Relaxed surfaces of PbCaLuTaO6 (P21)

Miller indices refer to the conventional cell with roughly a = 5.7 Å, b = 5.8 Å, c = 8.2 Å, beta = 89.4°. A slab's termination, or an adsorbate's site, needn't be the most stable one. Unless it was free, the lattice is the bulk crystal's, which may come from another functional.

A (001) slab (4 Ca, 4 Lu, 24 O, 4 Pb and 4 Ta atoms), relaxed in r2SCAN with the first 17 atoms held:
40
Lattice="5.7001 0 0 0 5.79 0 0 0 29.8667" pbc="T T F"
Ta 4.324 2.994 11.835
Lu 1.446 0.124 11.915
O 3.271 1.273 12.178
O 2.662 4.058 12.163
O 4.701 2.973 13.813
Pb 4.248 0.045 13.958
Pb 1.555 2.94 13.972
O 1.102 0.078 14.116
O 3.141 1.163 15.767
O 2.531 4.168 15.751
Lu 4.356 3.019 16.014
Ta 1.479 0.099 16.094
O 0.401 1.689 16.478
O 5.607 4.737 16.512
Ca 4.375 0.382 18.032
Ca 1.48 3.277 18.028
O 2.081 5.649 17.957
O 2.49 4.272 7.531
O 2.983 1.244 7.626
Lu 4.223 3.036 7.894
Ta 1.579 0.074 8.094
O 0.242 1.569 8.305
O 5.633 4.645 8.382
Ca 4.439 0.372 9.794
Ca 1.35 3.184 9.752
O 3.721 2.803 9.932
O 2.1 5.669 9.866
O 0.179 1.82 11.375
O 5.416 4.569 11.449
O 3.745 2.736 18.117
O 0.251 1.871 19.532
O 5.379 4.617 19.507
Lu 1.503 0.08 20.049
Ta 4.369 2.991 19.97
O 2.591 3.908 20.37
O 3.427 1.185 20.459
O 4.967 3.326 21.854
O 0.777 0.519 22.042
Pb 1.396 2.715 22.213
Pb 4.381 5.68 22.206

A (001) slab (4 Ca, 4 Lu, 24 O, 4 Pb and 4 Ta atoms), relaxed in r2SCAN:
40
Lattice="5.7001 0 0 0 5.79 0 0 0 31.5155" pbc="T T F"
Pb 3.962 0.043 7.543
O 0.481 0.089 8.034
O 2.955 4.501 9.089
O 3.118 1.307 9.209
Ta 1.426 0.12 9.67
Lu 4.367 3.017 9.79
O 0.389 1.631 10.312
O 0.12 4.562 10.324
O 2.162 5.629 11.584
Ca 4.424 0.309 11.685
O 3.755 2.769 11.75
Ca 1.438 3.251 11.768
O 0.231 1.818 13.266
O 5.45 4.558 13.281
Lu 1.532 0.1 13.642
Ta 4.363 2.967 13.674
O 3.325 1.261 13.971
O 2.697 4.023 13.966
O 4.733 2.984 15.626
Pb 4.334 0.004 15.74
Pb 1.571 2.899 15.776
O 1.172 0.089 15.89
O 3.208 1.128 17.55
O 2.581 4.156 17.545
Ta 1.543 0.072 17.842
Lu 4.374 2.995 17.873
O 0.456 1.663 18.234
O 5.674 4.713 18.249
Ca 4.468 0.356 19.747
Ca 1.482 3.204 19.831
O 2.15 5.664 19.766
O 3.743 2.734 19.931
O 0.085 1.667 21.191
O 5.516 4.526 21.203
Lu 1.538 0.122 21.725
Ta 4.48 3.015 21.845
O 2.788 4.202 22.306
O 2.95 1.606 22.426
O 5.424 2.984 23.481
Pb 1.943 2.938 23.973

A (110) slab (6 Ca, 6 Lu, 36 O, 6 Pb and 6 Ta atoms), relaxed in r2SCAN with the first 20 atoms held:
60
Lattice="8.125 0 0 -0.036 8.1309 0 0 0 25.8708" pbc="T T F"
Pb 5.34 0.043 11.726
O 6.914 1.852 11.713
O 3.603 5.667 11.682
Pb 1.168 0.058 11.838
O 3.605 2.598 11.913
O 6.864 6.396 11.899
Ca 1.46 4.115 12.002
Ca 5.491 4.119 12.034
O 7.604 4.196 13.27
O 1.357 1.844 13.387
O 1.151 6.387 13.419
O 3.572 0.21 13.569
Ta 3.322 2.19 13.843
Lu 7.383 2.109 13.88
Lu 3.327 6.141 13.856
Ta 7.352 6.061 13.859
O 2.729 4.053 14.095
O 7.073 8.041 14.104
O 5.212 2.575 14.189
O 5.429 5.645 14.173
Pb 1.079 0.016 7.396
Pb 4.764 0.12 7.664
O 2.844 1.383 7.778
O 7.562 5.604 7.786
O 7.541 2.703 7.917
O 2.602 6.587 7.95
Ca 1.173 4.269 8.127
Ca 5.733 4.279 8.067
O 3.508 4.234 9.114
O 5.372 1.625 9.326
O 5.114 6.533 9.302
O 7.912 0.247 9.441
Ta 7.359 2.178 9.719
Lu 7.339 6.258 9.743
Lu 3.242 2.115 9.758
Ta 3.188 6.115 9.779
O 1.1 2.657 10.143
O 6.686 4.043 10.093
O 1.295 5.643 10.187
O 3.006 8.044 10.33
Pb 1.222 0.103 15.596
O 2.842 1.94 15.835
O 7.774 5.711 15.82
O 7.867 2.553 15.96
Ca 1.508 4.13 15.98
O 2.752 6.328 15.952
Pb 5.4 0.054 16.207
Ca 5.423 4.142 16.18
O 5.471 2.059 17.548
O 3.401 4.193 17.512
O 7.396 0.171 17.558
O 5.261 6.12 17.569
Ta 3.216 6.168 17.748
Ta 7.506 2.202 17.755
Lu 3.264 2.045 17.897
Lu 7.488 6.113 17.887
O 3.421 8.037 18.094
O 7.161 4.007 18.193
O 1.148 2.135 18.388
O 1.463 5.976 18.413
